Relaxed surfaces of LiAgF6 (P-31c)

Miller indices refer to the conventional cell with roughly a = 5.1 Å, c = 8.9 Å. A slab's termination, or an adsorbate's site, needn't be the most stable one. Unless it was free, the lattice is the bulk crystal's, which may come from another functional.

A (0001) slab (4 Ag, 24 F and 4 Li atoms), relaxed in r2SCAN+rVV10:
32
Lattice="5.0957 0 0 -2.5479 4.413 0 0 0 29.8773" pbc="T T F"
F 1.824 0.071 7.188
F 4.122 1.544 7.188
F 1.697 2.798 7.188
Ag 2.548 1.471 8.234
Li 0 2.942 8.251
F 3.308 0.087 9.28
F 0.969 1.505 9.28
F 3.366 2.821 9.28
F -0.832 1.599 11.659
F 1.579 2.893 11.659
F -0.747 4.334 11.659
Li 2.548 1.471 12.704
Ag 0 2.942 12.703
F 0.831 1.598 13.747
F -1.579 2.894 13.747
F 0.748 4.334 13.747
F 1.799 0.079 16.131
F 4.127 1.519 16.131
F 1.717 2.815 16.131
Ag 2.548 1.471 17.174
Li 0 2.942 17.173
F 3.295 0.079 18.218
F 0.969 1.52 18.218
F 3.38 2.814 18.218
F -0.819 1.592 20.598
F 1.579 2.908 20.598
F -0.76 4.326 20.598
Li 2.548 1.471 21.627
Ag 0 2.942 21.643
F 0.85 1.615 22.689
F -1.574 2.869 22.689
F 0.724 4.342 22.689

A (0001) slab (6 Ag, 36 F and 6 Li atoms), relaxed in r2SCAN+rVV10 with the first 16 atoms held:
48
Lattice="5.0957 0 0 -2.5479 4.413 0 0 0 38.8042" pbc="T T F"
F 1.8 0.079 16.127
F 4.127 1.519 16.127
F 1.716 2.815 16.127
Ag 2.548 1.471 17.17
Li 0 2.942 17.17
F 3.296 0.079 18.214
F 0.968 1.519 18.214
F 3.379 2.815 18.214
F -0.831 1.598 20.59
F 1.579 2.894 20.59
F -0.748 4.334 20.59
Li 2.548 1.471 21.634
Ag 0 2.942 21.634
F 0.831 1.598 22.677
F -1.579 2.894 22.677
F 0.748 4.334 22.677
F 1.824 0.071 7.188
F 4.122 1.544 7.188
F 1.697 2.798 7.188
Ag 2.548 1.471 8.234
Li 0 2.942 8.251
F 3.308 0.087 9.28
F 0.969 1.505 9.28
F 3.366 2.821 9.28
F -0.832 1.599 11.659
F 1.579 2.893 11.659
F -0.747 4.334 11.659
Li 2.548 1.471 12.704
Ag 0 2.942 12.703
F 0.831 1.598 13.747
F -1.579 2.894 13.747
F 0.748 4.334 13.747
F 1.799 0.079 25.058
F 4.127 1.519 25.058
F 1.717 2.815 25.058
Ag 2.548 1.471 26.101
Li 0 2.942 26.1
F 3.295 0.079 27.145
F 0.969 1.52 27.145
F 3.38 2.814 27.145
F -0.819 1.592 29.525
F 1.579 2.908 29.525
F -0.76 4.326 29.525
Li 2.548 1.471 30.553
Ag 0 2.942 30.57
F 0.85 1.615 31.616
F -1.574 2.869 31.616
F 0.724 4.342 31.616
